Relaxed structures from a DFT study of SiBr2I2 adsorbed on Si-terminated Mo3Si(110)

They can include metastable forms and reference structures, such as a clean host or a free molecule. Learned potentials proposed many of the starting structures, and made any amorphous part.

A slab (Br2I2Mo48Si25), relaxed in rev-vdW-DF2 with the first 32 atoms held:
77
Lattice="11.9807 0 0 -3.9936 11.2955 0 0 0 25" pbc="T T F"
Si 5.99 0 6
Si 9.984 1.412 6
Si 1.997 2.824 6
Si 5.99 4.236 6
Si -1.997 5.648 6
Si 1.997 7.06 6
Si 5.99 8.472 6
Si -1.997 9.884 6
Mo 0.499 0.706 6.865
Mo 3.494 0.706 6.865
Mo -0.499 3.53 6.865
Mo 8.486 3.53 6.865
Mo 4.493 6.354 6.865
Mo 7.488 6.354 6.865
Mo 0.499 9.178 6.865
Mo 3.494 9.178 6.865
Mo 7.987 0.706 7.729
Mo 5.99 2.118 7.729
Mo 3.994 3.53 7.729
Mo 1.997 4.942 7.729
Mo 0 6.354 7.729
Mo -1.997 7.766 7.729
Mo 7.987 9.178 7.729
Mo 5.99 10.589 7.729
Mo 1.498 2.118 8.594
Mo 10.483 2.118 8.594
Mo 6.489 4.942 8.594
Mo 9.485 4.942 8.594
Mo 2.496 7.766 8.594
Mo 5.491 7.766 8.594
Mo -1.498 10.589 8.594
Mo 1.498 10.589 8.594
Si 11.974 0.009 9.447
Si 3.991 1.397 9.434
Si 7.997 2.821 9.447
Si -0.009 4.223 9.434
Si 4.003 5.66 9.436
Si 7.973 7.053 9.433
Si 0.008 8.485 9.436
Si 3.994 9.883 9.454
Mo 6.574 0.771 10.312
Mo 5.447 3.432 10.307
Mo 2.551 3.617 10.313
Mo 1.44 6.271 10.316
Mo -1.434 6.436 10.313
Mo -2.575 9.104 10.309
Mo 6.526 9.279 10.314
Mo 9.429 0.628 10.352
Mo 1.997 0.706 11.145
Mo 7.989 4.946 11.138
Mo 5.985 6.354 11.149
Mo 0.004 10.584 11.148
Mo 0.005 2.123 11.16
Mo 9.988 3.54 11.156
Mo 3.989 7.761 11.166
Mo 1.994 9.171 11.166
Mo 4.428 2.038 12.068
Mo 0.454 4.878 12.102
Mo 3.525 4.994 12.114
Mo 8.433 7.68 12.075
Mo -0.456 7.811 12.112
Mo 7.565 2.295 12.172
Mo 4.395 10.451 12.212
Mo 7.625 10.717 12.176
Si 6.027 0.106 12.663
Si 9.955 1.392 12.729
Si 2.04 2.878 12.689
Si 5.909 4.201 12.664
Si -1.96 5.707 12.689
Si 1.953 6.995 12.695
Si 6.075 8.535 12.662
Si -2.001 9.792 12.661
Br 7.934 10.942 14.82
I 7.672 2.799 14.971
Si 9.847 1.029 15.144
I 4.272 10.228 15.138
Br 10.36 1.595 17.292

A slab (Br2I2Mo48Si25), relaxed in rev-vdW-DF2 with the first 32 atoms held:
77
Lattice="11.9807 0 0 -3.9936 11.2955 0 0 0 25" pbc="T T F"
Si 5.99 0 6
Si 9.984 1.412 6
Si 1.997 2.824 6
Si 5.99 4.236 6
Si -1.997 5.648 6
Si 1.997 7.06 6
Si 5.99 8.472 6
Si -1.997 9.884 6
Mo 0.499 0.706 6.865
Mo 3.494 0.706 6.865
Mo -0.499 3.53 6.865
Mo 8.486 3.53 6.865
Mo 4.493 6.354 6.865
Mo 7.488 6.354 6.865
Mo 0.499 9.178 6.865
Mo 3.494 9.178 6.865
Mo 7.987 0.706 7.729
Mo 5.99 2.118 7.729
Mo 3.994 3.53 7.729
Mo 1.997 4.942 7.729
Mo 0 6.354 7.729
Mo -1.997 7.766 7.729
Mo 7.987 9.178 7.729
Mo 5.99 10.589 7.729
Mo 1.498 2.118 8.594
Mo 10.483 2.118 8.594
Mo 6.489 4.942 8.594
Mo 9.485 4.942 8.594
Mo 2.496 7.766 8.594
Mo 5.491 7.766 8.594
Mo -1.498 10.589 8.594
Mo 1.498 10.589 8.594
Si 3.986 1.401 9.433
Si 7.997 2.836 9.436
Si -0.013 4.228 9.435
Si 4.002 5.661 9.436
Si -0.007 8.48 9.448
Si 3.991 9.869 9.435
Si -3.983 11.292 9.448
Si 7.986 7.059 9.452
Mo 9.443 0.607 10.31
Mo 6.547 0.793 10.313
Mo 5.433 3.448 10.316
Mo 2.558 3.613 10.313
Mo 1.417 6.281 10.31
Mo -1.461 6.455 10.314
Mo -2.553 9.097 10.349
Mo 6.573 9.246 10.314
Mo 0 2.12 11.146
Mo 9.977 3.53 11.147
Mo 3.996 7.76 11.148
Mo 1.998 9.178 11.147
Mo 2.001 0.717 11.154
Mo 7.982 4.937 11.165
Mo 5.987 6.348 11.165
Mo 0.01 10.597 11.154
Mo 4.447 2.054 12.102
Mo 7.518 2.174 12.111
Mo 0.446 4.857 12.077
Mo 3.537 4.989 12.112
Mo 4.43 10.512 12.076
Mo 8.386 7.623 12.206
Mo -0.36 7.894 12.182
Mo 7.561 10.763 12.18
Si 6.034 0.056 12.689
Si 9.9 1.376 12.665
Si 2.035 2.883 12.689
Si 5.945 4.172 12.694
Si -1.912 5.711 12.662
Si 1.99 6.968 12.665
Si 6.022 8.573 12.662
Si -2.009 9.865 12.708
Br -0.1 8.141 14.822
Br 7.711 11.096 14.819
I 8.24 7.417 15.137
Si -2.226 9.558 15.089
I -1.668 10.339 17.405

A slab (Br2I2Mo48Si25), relaxed in rev-vdW-DF2 with the first 32 atoms held:
77
Lattice="11.9807 0 0 -3.9936 11.2955 0 0 0 25" pbc="T T F"
Si 5.99 0 6
Si 9.984 1.412 6
Si 1.997 2.824 6
Si 5.99 4.236 6
Si -1.997 5.648 6
Si 1.997 7.06 6
Si 5.99 8.472 6
Si -1.997 9.884 6
Mo 0.499 0.706 6.865
Mo 3.494 0.706 6.865
Mo -0.499 3.53 6.865
Mo 8.486 3.53 6.865
Mo 4.493 6.354 6.865
Mo 7.488 6.354 6.865
Mo 0.499 9.178 6.865
Mo 3.494 9.178 6.865
Mo 7.987 0.706 7.729
Mo 5.99 2.118 7.729
Mo 3.994 3.53 7.729
Mo 1.997 4.942 7.729
Mo 0 6.354 7.729
Mo -1.997 7.766 7.729
Mo 7.987 9.178 7.729
Mo 5.99 10.589 7.729
Mo 1.498 2.118 8.594
Mo 10.483 2.118 8.594
Mo 6.489 4.942 8.594
Mo 9.485 4.942 8.594
Mo 2.496 7.766 8.594
Mo 5.491 7.766 8.594
Mo -1.498 10.589 8.594
Mo 1.498 10.589 8.594
Si 11.974 0.008 9.446
Si 3.992 1.397 9.432
Si 7.998 2.82 9.446
Si -0.01 4.223 9.435
Si 4.004 5.661 9.437
Si 7.974 7.054 9.433
Si 0.01 8.485 9.437
Si 3.995 9.885 9.456
Mo 6.574 0.771 10.312
Mo 5.446 3.432 10.306
Mo 2.55 3.618 10.313
Mo 1.44 6.272 10.316
Mo -1.432 6.435 10.313
Mo -2.573 9.103 10.307
Mo 6.522 9.279 10.312
Mo 9.429 0.627 10.359
Mo 1.999 0.709 11.137
Mo 7.989 4.946 11.137
Mo 5.985 6.355 11.148
Mo 0.003 10.585 11.147
Mo 0.006 2.122 11.161
Mo 9.986 3.537 11.161
Mo 3.989 7.763 11.17
Mo 1.996 9.173 11.17
Mo 4.427 2.038 12.065
Mo 0.456 4.879 12.103
Mo 3.525 4.996 12.113
Mo 8.432 7.676 12.065
Mo -0.459 7.811 12.113
Mo 7.564 2.292 12.167
Mo 4.403 10.463 12.227
Mo 7.628 10.721 12.168
Si 6.022 0.104 12.66
Si 9.964 1.381 12.745
Si 2.041 2.879 12.689
Si 5.909 4.203 12.66
Si -1.96 5.707 12.689
Si 1.952 6.996 12.695
Si 6.078 8.536 12.662
Si -1.999 9.795 12.66
I 7.616 2.801 14.966
Br 4.333 10.365 14.999
I 8.091 10.935 14.966
Si 9.705 1.02 15.196
Br 9.926 1.331 17.458

A slab (Br2I2Mo48Si25), relaxed in rev-vdW-DF2 with the first 32 atoms held:
77
Lattice="11.9807 0 0 -3.9936 11.2955 0 0 0 25" pbc="T T F"
Si 5.99 0 6
Si 9.984 1.412 6
Si 1.997 2.824 6
Si 5.99 4.236 6
Si -1.997 5.648 6
Si 1.997 7.06 6
Si 5.99 8.472 6
Si -1.997 9.884 6
Mo 0.499 0.706 6.865
Mo 3.494 0.706 6.865
Mo -0.499 3.53 6.865
Mo 8.486 3.53 6.865
Mo 4.493 6.354 6.865
Mo 7.488 6.354 6.865
Mo 0.499 9.178 6.865
Mo 3.494 9.178 6.865
Mo 7.987 0.706 7.729
Mo 5.99 2.118 7.729
Mo 3.994 3.53 7.729
Mo 1.997 4.942 7.729
Mo 0 6.354 7.729
Mo -1.997 7.766 7.729
Mo 7.987 9.178 7.729
Mo 5.99 10.589 7.729
Mo 1.498 2.118 8.594
Mo 10.483 2.118 8.594
Mo 6.489 4.942 8.594
Mo 9.485 4.942 8.594
Mo 2.496 7.766 8.594
Mo 5.491 7.766 8.594
Mo -1.498 10.589 8.594
Mo 1.498 10.589 8.594
Si 0.009 0.014 9.436
Si 7.98 2.833 9.446
Si -0.003 4.221 9.434
Si 4.003 5.644 9.446
Si 7.979 7.048 9.434
Si 0.01 8.484 9.436
Si 3.98 9.877 9.433
Si 3.994 1.412 9.454
Mo 9.406 0.632 10.308
Mo 6.526 0.807 10.315
Mo 2.58 3.595 10.312
Mo 1.453 6.256 10.306
Mo -1.443 6.441 10.313
Mo -2.553 9.096 10.316
Mo 6.554 9.26 10.313
Mo 5.434 3.45 10.355
Mo 0.004 2.112 11.146
Mo 9.984 3.529 11.145
Mo 3.995 7.77 11.138
Mo 1.991 9.177 11.147
Mo 1.996 0.701 11.169
Mo 7.993 4.947 11.159
Mo 5.994 6.365 11.156
Mo -0.004 10.587 11.169
Mo 0.434 4.862 12.066
Mo 8.442 7.703 12.102
Mo -0.468 7.818 12.113
Mo 4.44 10.504 12.074
Mo 7.531 10.635 12.112
Mo 4.404 1.99 12.223
Mo 7.625 2.245 12.175
Mo 3.57 5.118 12.169
Si 6.074 0.057 12.66
Si 9.98 1.32 12.661
Si 2.03 2.928 12.662
Si 5.968 4.225 12.728
Si -1.953 5.703 12.688
Si 1.916 7.026 12.664
Si 6.028 8.532 12.689
Si -2.041 9.818 12.695
Br 7.909 2.442 14.82
Br 4.363 1.891 14.996
I 3.658 5.595 14.971
Si 5.808 3.796 15.133
I 6.224 4.21 17.583

A slab (Br2I2Mo48Si25), relaxed in rev-vdW-DF2 with the first 32 atoms held:
77
Lattice="11.9807 0 0 -3.9936 11.2955 0 0 0 25" pbc="T T F"
Si 5.99 0 6
Si 9.984 1.412 6
Si 1.997 2.824 6
Si 5.99 4.236 6
Si -1.997 5.648 6
Si 1.997 7.06 6
Si 5.99 8.472 6
Si -1.997 9.884 6
Mo 0.499 0.706 6.865
Mo 3.494 0.706 6.865
Mo -0.499 3.53 6.865
Mo 8.486 3.53 6.865
Mo 4.493 6.354 6.865
Mo 7.488 6.354 6.865
Mo 0.499 9.178 6.865
Mo 3.494 9.178 6.865
Mo 7.987 0.706 7.729
Mo 5.99 2.118 7.729
Mo 3.994 3.53 7.729
Mo 1.997 4.942 7.729
Mo 0 6.354 7.729
Mo -1.997 7.766 7.729
Mo 7.987 9.178 7.729
Mo 5.99 10.589 7.729
Mo 1.498 2.118 8.594
Mo 10.483 2.118 8.594
Mo 6.489 4.942 8.594
Mo 9.485 4.942 8.594
Mo 2.496 7.766 8.594
Mo 5.491 7.766 8.594
Mo -1.498 10.589 8.594
Mo 1.498 10.589 8.594
Si 3.988 1.398 9.436
Si 7.987 2.82 9.446
Si -0.001 4.234 9.441
Si 4.001 5.665 9.443
Si 7.976 7.05 9.436
Si 0.014 8.484 9.443
Si 3.987 9.874 9.45
Si 7.984 11.294 9.446
Mo 9.438 0.64 10.338
Mo 6.551 0.787 10.317
Mo 5.443 3.437 10.309
Mo 2.543 3.624 10.307
Mo 1.433 6.262 10.33
Mo -1.424 6.429 10.307
Mo -2.567 9.101 10.309
Mo 6.546 9.263 10.317
Mo 1.996 0.701 11.134
Mo 0.006 2.122 11.142
Mo 9.986 3.536 11.142
Mo 7.983 4.939 11.134
Mo 5.986 6.361 11.157
Mo 3.986 7.759 11.168
Mo 1.993 9.169 11.168
Mo 0.009 10.587 11.157
Mo 4.448 2.038 12.078
Mo 3.531 5 12.105
Mo 8.426 7.696 12.078
Mo -0.456 7.819 12.105
Mo 4.441 10.516 12.072
Mo 7.581 2.281 12.175
Mo 0.398 4.798 12.177
Mo 7.611 10.731 12.175
Si 6.061 0.083 12.689
Si 2.07 2.861 12.66
Si 5.914 4.198 12.666
Si -1.987 5.728 12.66
Si 1.927 6.961 12.702
Si 6.045 8.565 12.688
Si -2.007 9.799 12.667
Si 9.967 1.388 12.763
I 7.801 2.962 14.959
Br -0.124 4.056 14.957
I -3.8 11.165 14.96
Si 10.462 2.09 15.094
Br 10.382 1.977 17.377
